Relaxed structures: C2/c V2Se9(110) on Pmc21 InGaN2(100) [wurtzite (11-20)]

1 cell of V2Se9(110) on 2 of InGaN2(100), with [1-10] along [01-1]; the film is strained by −1.9% and −2.5% in the plane and +2.1% along its normal. The learned potential PET-MAD placed the film on the substrate, for up to three pairs of terminations. DFT then relaxed up to 6 Å on each side of the interface, with the rest of the substrate held and the rest of the film rigid, and the same atoms of each slab alone.

The interface (28 Ga, 28 In, 56 N, 54 Se and 12 V atoms), relaxed in r2SCAN+rVV10:
178
Lattice="5.4497 5.8485 0 -5.4497 5.8485 0 0 0 61.44" pbc="T T F"
N 1.891 2.066 6.847
N -0.834 3.784 6.843
N 1.891 7.915 6.847
N -0.834 9.632 6.843
Ga 0.09 2.215 7.17
Ga -2.634 3.635 7.17
Ga 2.816 3.635 7.17
Ga 0.09 8.063 7.17
In -0.02 4.876 8.48
In -2.745 6.823 8.482
In 2.705 6.823 8.482
In -0.02 10.724 8.48
N -0.578 1.088 8.587
N -3.301 4.763 8.588
N 2.149 4.763 8.588
N -0.578 6.936 8.587
N -0.767 3.783 10.207
N -3.494 7.915 10.21
N 1.956 7.915 10.21
N -0.767 9.631 10.207
Ga 0.01 2.002 10.26
Ga -2.714 3.847 10.26
Ga 2.736 3.847 10.26
Ga 0.01 7.85 10.26
N -0.553 1.078 11.895
N -3.278 4.771 11.895
In 0.001 4.837 11.895
N 2.172 4.771 11.895
In -2.724 6.86 11.895
N -0.553 6.926 11.895
In 2.726 6.86 11.895
In 0.001 10.685 11.895
Ga 0.007 1.987 13.566
N -0.774 3.763 13.566
Ga -2.717 3.862 13.566
Ga 2.732 3.862 13.566
Ga 0.007 7.835 13.566
N -3.499 7.934 13.566
N 1.951 7.934 13.566
N -0.774 9.612 13.566
N -0.553 1.078 15.236
N -3.278 4.771 15.236
In 0.001 4.837 15.236
N 2.172 4.771 15.236
In -2.724 6.86 15.236
N -0.553 6.926 15.236
In 2.726 6.86 15.236
In 0.001 10.685 15.236
Ga 0.007 1.987 16.907
N -0.774 3.763 16.907
Ga -2.717 3.862 16.907
Ga 2.732 3.862 16.907
Ga 0.007 7.835 16.907
N -3.499 7.934 16.907
N 1.951 7.934 16.907
N -0.774 9.612 16.907
N -0.553 1.078 18.577
N -3.278 4.771 18.577
In 0.001 4.837 18.577
N 2.172 4.771 18.577
In -2.724 6.86 18.577
N -0.553 6.926 18.577
In 2.726 6.86 18.577
In 0.001 10.685 18.577
Ga 0.007 1.987 20.248
N -0.774 3.763 20.248
Ga -2.717 3.862 20.248
Ga 2.732 3.862 20.248
Ga 0.007 7.835 20.248
N -3.499 7.934 20.248
N 1.951 7.934 20.248
N -0.774 9.612 20.248
N -0.553 1.078 21.918
N -3.278 4.771 21.918
In 0.001 4.837 21.918
N 2.172 4.771 21.918
In -2.724 6.86 21.918
N -0.553 6.926 21.918
In 2.726 6.86 21.918
In 0.001 10.685 21.918
Ga 0.007 1.987 23.589
N -0.774 3.763 23.589
Ga -2.717 3.862 23.589
Ga 2.732 3.862 23.589
Ga 0.007 7.835 23.589
N -3.499 7.934 23.589
N 1.951 7.934 23.589
N -0.774 9.612 23.589
N -0.565 1.067 25.214
N 2.151 4.761 25.226
N -0.555 6.906 25.203
N -3.281 4.782 25.291
In -0.022 4.82 25.295
In 2.715 6.848 25.257
In -2.716 6.872 25.263
In -0.011 10.678 25.275
Ga -0.039 1.938 26.921
Ga -2.694 3.823 26.894
Ga 2.698 3.868 26.902
Ga -0.022 7.775 26.903
N 1.919 7.965 26.93
N -0.794 9.545 26.909
N 1.909 2.072 26.968
N -0.787 3.737 26.991
N -0.637 6.753 28.387
N -0.596 0.984 28.454
N 2.22 4.788 28.493
In 2.75 6.827 28.538
In -2.665 6.862 28.563
In -0.28 10.653 28.629
In 0.127 4.806 28.674
N -3.351 4.776 28.854
Se -0.944 3.353 30.601
V -3.259 4.353 30.565
Se 1.488 7.871 30.644
Se -0.332 9.367 30.867
Se -1.794 5.954 31.891
Se -4.134 5.982 32.176
Se 1.712 3.132 32.581
Se 1.34 5.404 32.689
Se 3.936 7.336 32.828
V -0.619 3.864 33.158
Se 2.45 9.022 33.427
Se 4.124 4.881 34.802
Se -0.463 8.312 34.782
V 1.622 4.285 34.867
Se -0.721 5.097 35.377
Se -0.311 2.839 35.473
Se -2.62 7.921 35.65
Se 2.358 6.498 35.836
Se -4.033 4.521 36.97
V -0.941 9.476 37
Se 2.149 4.703 37.37
Se 5.284 5.736 38.12
Se -0.123 7.381 38.111
Se 3.014 8.409 38.87
V 0.649 9.489 39.235
Se -1.709 8.589 39.263
Se 2.971 6.681 40.467
Se -3.218 5.232 40.585
Se 0.48 2.524 40.791
Se -0.092 4.745 40.81
V -1.897 3.099 41.404
Se 1.096 8.195 41.446
Se 0.101 10.59 41.458
Se 2.654 4.346 42.999
Se -1.816 7.803 42.984
V 0.194 3.603 43.053
Se -1.608 1.953 43.646
Se -2.183 4.174 43.672
Se -3.934 7.307 43.871
Se 0.77 5.865 43.994
V -2.35 8.903 45.216
Se 0.008 9.796 45.186
Se 0.74 4.13 45.586
Se 3.875 5.162 46.335
Se -1.532 6.808 46.327
Se 1.605 7.836 47.086
Se -3.118 8.015 47.478
V -0.76 8.915 47.451
Se 1.562 6.107 48.683
Se 0.822 10.507 48.801
Se -1.505 4.15 48.992
Se -0.906 1.939 49.136
V 2.132 8.381 49.624
Se -0.342 7.658 49.659
Se -1.287 10.009 49.708
Se 1.329 3.978 50.96
V -1.247 3.143 51.296
Se -3.258 6.602 51.623
Se 2.408 7.253 51.853
Se 1.828 9.475 51.866
Se -0.796 5.556 52.108
Se -0.018 1.06 52.504
V 1.626 2.826 52.902
Se -1.494 8.665 53.512
Se -0.664 3.811 53.69
Se 2.527 4.239 54.63

The strained slab of C2/c V2Se9(110) alone (54 Se and 12 V atoms), relaxed in r2SCAN+rVV10:
66
Lattice="5.4497 5.8485 0 -5.4497 5.8485 0 0 0 38.4" pbc="T T F"
Se 1.4 8.316 6.803
Se -0.955 2.925 7.673
Se -0.09 9.677 7.915
V -3.205 3.94 8.49
Se -1.534 5.695 8.849
Se -0.869 1.17 9.247
Se 1.952 3.125 9.505
Se 1.393 5.37 9.611
Se -3.836 6.062 9.609
V -0.445 3.584 10.051
Se 2.48 8.688 10.468
Se 4.152 4.921 11.737
Se -0.351 8.381 11.71
V 1.681 4.216 11.78
Se -0.14 2.591 12.333
Se -0.735 4.816 12.258
Se -2.491 7.895 12.574
Se 2.272 6.468 12.743
Se -3.991 4.52 13.896
V -0.9 9.475 13.927
Se 2.191 4.702 14.296
Se 5.326 5.735 15.046
Se -0.081 7.38 15.038
Se 3.056 8.408 15.796
Se -1.667 8.587 16.189
V 0.691 9.487 16.161
Se 3.013 6.679 17.394
Se -3.176 5.23 17.512
Se 0.522 2.522 17.718
Se -0.051 4.743 17.737
V -1.855 3.097 18.33
Se 1.138 8.194 18.373
Se 0.143 10.588 18.385
Se 2.696 4.344 19.925
Se -1.774 7.801 19.911
V 0.235 3.602 19.979
Se -1.566 1.951 20.573
Se -2.141 4.172 20.598
Se -3.892 7.306 20.797
Se 0.812 5.864 20.921
V -2.309 8.901 22.142
Se 0.05 9.795 22.112
Se 0.782 4.128 22.512
Se 3.917 5.161 23.262
Se -1.49 6.806 23.253
Se 1.647 7.834 24.012
Se -3.076 8.014 24.405
V -0.718 8.913 24.377
Se 1.604 6.106 25.609
Se 0.864 10.505 25.727
Se -1.463 4.148 25.919
Se -0.865 1.937 26.063
Se -0.3 7.656 26.585
V 2.174 8.379 26.55
Se -1.246 10.008 26.634
Se 1.371 3.977 27.887
V -1.205 3.142 28.223
Se -3.217 6.601 28.549
Se 2.45 7.251 28.779
Se 1.87 9.474 28.793
Se -0.754 5.554 29.035
Se 0.024 1.059 29.431
V 1.667 2.824 29.828
Se -1.452 8.664 30.438
Se -0.622 3.81 30.617
Se 2.569 4.238 31.556

The interface (28 Ga, 28 In, 56 N, 54 Se and 12 V atoms), relaxed in r2SCAN+rVV10:
178
Lattice="5.4497 5.8485 0 -5.4497 5.8485 0 0 0 60.48" pbc="T T F"
N -0.559 1.085 6.619
N -3.285 4.765 6.62
N 2.165 4.765 6.62
N -0.559 6.934 6.619
In 0.112 4.96 6.725
In -2.61 6.738 6.728
In 2.839 6.738 6.728
In 0.112 10.808 6.725
Ga 0.002 1.978 8.237
N 1.946 2.096 8.229
N -0.779 3.754 8.227
Ga -2.723 3.872 8.237
Ga 2.727 3.872 8.237
Ga 0.002 7.827 8.237
N 1.946 7.945 8.229
N -0.779 9.603 8.227
N -0.546 1.08 9.935
N -3.271 4.769 9.937
In 0.004 4.834 9.936
N 2.178 4.769 9.937
In -2.72 6.862 9.936
N -0.546 6.928 9.935
In 2.729 6.862 9.936
In 0.004 10.683 9.936
Ga 0.007 1.987 11.596
N -0.774 3.763 11.596
Ga -2.717 3.862 11.596
Ga 2.732 3.862 11.596
Ga 0.007 7.835 11.596
N -3.499 7.934 11.596
N 1.951 7.934 11.596
N -0.774 9.612 11.596
N -0.553 1.078 13.267
N -3.278 4.771 13.267
In 0.001 4.837 13.267
N 2.172 4.771 13.267
In -2.724 6.86 13.267
N -0.553 6.926 13.267
In 2.726 6.86 13.267
In 0.001 10.685 13.267
Ga 0.007 1.987 14.937
N -0.774 3.763 14.937
Ga -2.717 3.862 14.937
Ga 2.732 3.862 14.937
Ga 0.007 7.835 14.937
N -3.499 7.934 14.937
N 1.951 7.934 14.937
N -0.774 9.612 14.937
N -0.553 1.078 16.608
N -3.278 4.771 16.608
In 0.001 4.837 16.608
N 2.172 4.771 16.608
In -2.724 6.86 16.608
N -0.553 6.926 16.608
In 2.726 6.86 16.608
In 0.001 10.685 16.608
Ga 0.007 1.987 18.279
N -0.774 3.763 18.279
Ga -2.717 3.862 18.279
Ga 2.732 3.862 18.279
Ga 0.007 7.835 18.279
N -3.499 7.934 18.279
N 1.951 7.934 18.279
N -0.774 9.612 18.279
N -0.553 1.078 19.949
N -3.278 4.771 19.949
In 0.001 4.837 19.949
N 2.172 4.771 19.949
In -2.724 6.86 19.949
N -0.553 6.926 19.949
In 2.726 6.86 19.949
In 0.001 10.685 19.949
Ga 0.007 1.987 21.62
N -0.774 3.763 21.62
Ga -2.717 3.862 21.62
Ga 2.732 3.862 21.62
Ga 0.007 7.835 21.62
N -3.499 7.934 21.62
N 1.951 7.934 21.62
N -0.774 9.612 21.62
N -0.553 1.078 23.29
N -3.278 4.771 23.29
In 0.001 4.837 23.29
N 2.172 4.771 23.29
In -2.724 6.86 23.29
N -0.553 6.926 23.29
In 2.726 6.86 23.29
In 0.001 10.685 23.29
Ga 0.009 1.991 24.944
Ga -2.71 3.85 24.918
Ga 2.745 3.841 24.916
Ga 0.003 7.842 24.944
N -0.773 3.77 24.96
N -3.49 7.91 24.979
N 1.957 7.922 25.01
N -0.764 9.615 24.958
N 2.158 4.782 26.542
N -0.58 1.07 26.579
N -3.334 4.762 26.588
N -0.548 6.905 26.584
In 0.011 4.832 26.677
In -2.74 6.843 26.713
In 2.726 6.82 26.684
In -0.056 10.69 26.704
Ga -2.6 3.725 27.982
Ga 2.734 3.709 28.073
Ga 0.042 2.049 28.19
Ga -0.104 7.911 28.185
N 1.899 2.062 28.332
N -0.817 3.728 28.267
N -0.868 9.59 28.286
N 1.896 7.99 28.501
Se 1.322 5.016 29.948
Se 4.389 6.41 29.906
Se -0.436 6.575 30.215
V 2.083 7.327 30.226
Se -1.849 2.974 31.501
Se -3.793 5.927 31.858
Se 1.332 2.364 31.985
Se 3.934 4.308 31.965
Se 1.315 8.762 32.064
V -0.643 0.824 32.466
Se 2.441 5.936 32.722
Se -0.458 5.288 34.087
Se -1.361 7.707 34.094
V -3.84 7.074 34.157
Se -0.727 1.968 34.731
Se 5.15 5.561 34.735
Se -2.607 4.891 34.959
Se 2.312 3.458 35.103
V -0.951 6.457 36.295
Se 1.407 7.351 36.265
Se -3.311 7.533 36.664
Se -0.132 4.362 37.406
Se -0.176 8.566 37.414
Se 3.004 5.391 38.164
V 0.639 6.47 38.529
Se -1.718 5.57 38.557
Se 2.962 3.662 39.762
Se 2.222 8.061 39.88
Se -0.102 1.726 40.105
Se -4.98 5.353 40.086
Se 1.087 5.176 40.741
V 3.543 5.928 40.698
Se 0.092 7.571 40.753
V 0.184 0.584 42.347
Se -1.825 4.784 42.279
Se -2.805 7.175 42.294
Se 3.832 4.782 42.941
Se 3.257 7.003 42.966
Se -3.944 4.288 43.165
Se 0.761 2.846 43.289
V -2.36 5.884 44.51
Se -0.002 6.777 44.48
Se 0.73 1.111 44.88
Se -1.541 3.789 45.621
Se -1.585 7.992 45.63
Se 1.595 4.817 46.38
V -0.77 5.896 46.745
Se -3.127 4.996 46.773
Se 1.553 3.088 47.977
Se 0.813 7.488 48.095
Se 3.935 6.979 48.287
Se -0.916 10.617 48.431
V 2.122 5.362 48.918
Se -0.352 4.639 48.953
Se -1.297 6.991 49.002
Se -4.13 6.808 50.255
V 4.193 5.973 50.591
Se -3.268 3.583 50.917
Se 2.398 4.234 51.148
Se 1.818 6.456 51.161
Se -0.806 2.537 51.403
Se -0.028 9.738 51.799
V -3.834 5.655 52.196
Se -1.504 5.646 52.806
Se -0.674 0.792 52.985
Se -2.932 7.069 53.924
